Crystal record: Sb2SO6 (Ccce)

This crystal was modelled from Bi2SeO6 (Ccce; itself a constructed crystal) by replacing Bi by Sb, then replacing Se by S.

Structure relaxed by HSE06 in the program VASP. Relaxed separately: r2SCAN (VASP).

Computing times, on virtual CPUs of a shared Intel Xeon server
Method | k-points | One run
HSE06 (VASP) | 2×2×2 | 6.2 min on 12 CPUs
r2SCAN (VASP) | 4×4×4 | 5.6 min on 2 CPUs
SCAN (VASP) | 4×4×4 | 12 min on 1 CPU
TASK (VASP) | 4×4×4 | 6.9 min on 1 CPU
Hartree-Fock (VASP) | 3×3×2 | 8.5 min on 16 CPUs
One run is the wall time to compute the 18-atom cell from scratch, at fixed geometry with those k-points, plus any analysis of its bands, orbitals and charges, which differs between methods. Semilocal runs correct the energies, forces and stresses of HSE06 (VASP) for a coarse k-mesh, and a single run's time leaves them out.

A machine-learned potential finds that this structure, once disturbed, distorts and gains at least 109 meV per atom. Spin-orbit coupling is left out of the properties listed below, though the crystal holds Sb. The formation energy's elemental references include the S8 molecule. Optical values are for the mean permittivity over polarisations, from direct transitions, broadened by 0.1 eV or more, and lack excitons, local fields and phonons. They have a k-mesh of their own (6×6×6), which can leave them a few per cent off. For HSE06 they come from its own bands, often on a coarser mesh. The onset of absorption is not the band gap. In tests on known crystals, it was typically 23% too low in PBEsol and 8% too low in r2SCAN, but 9% too high with the hybrid HSE06. The HSE06 k-mesh is coarse, which can put its gap about 0.1 eV off.

The crystal is orthorhombic (Ccce). Its primitive cell in POSCAR format:
Sb2SO6
1.0
2.8043 -7.0877 0
2.8043 7.0877 0
0 0 5.6455
O S Sb
12 2 4
Direct
0.5 0 0.7773
0 0.5 0.7227
0 0.5 0.2227
0.5 0 0.2773
0.2093 0.0805 0.1443
0.2907 0.4195 0.3557
0.7907 0.9195 0.1443
0.7093 0.5805 0.3557
0.0805 0.2093 0.8557
0.4195 0.2907 0.6443
0.9195 0.7907 0.8557
0.5805 0.7093 0.6443
0 0 0
0.5 0.5 0.5
0.6689 0.3311 0
0.8311 0.1689 0.5
0.3311 0.6689 0
0.1689 0.8311 0.5

Property | Method and value
Band gap (eV) | HSE06 gives 2.79, r2SCAN gives 2.00
Formation energy (eV/atom) | HSE06 gives −1.222, r2SCAN gives −1.320
Volume per atom (Å³) | HSE06 gives 12.47, r2SCAN gives 12.51
Onset of strong absorption (10 per μm), in eV | HSE06 gives 4.10, r2SCAN gives 3.39

In HSE06 the gap is direct; the valence edge is mainly O p and Sb s; the conduction edge is mainly Sb p. Hartree-Fock typically makes a semiconductor's gap 5.9 eV too wide. Hartree-Fock in the program VASP disagrees on the band gap, giving 9.35 eV.

At 0 K, the machine-learned potential SevenNet-l3i5 finds it unstable, with imaginary vibration at the zone centre (down to 146i cm⁻¹).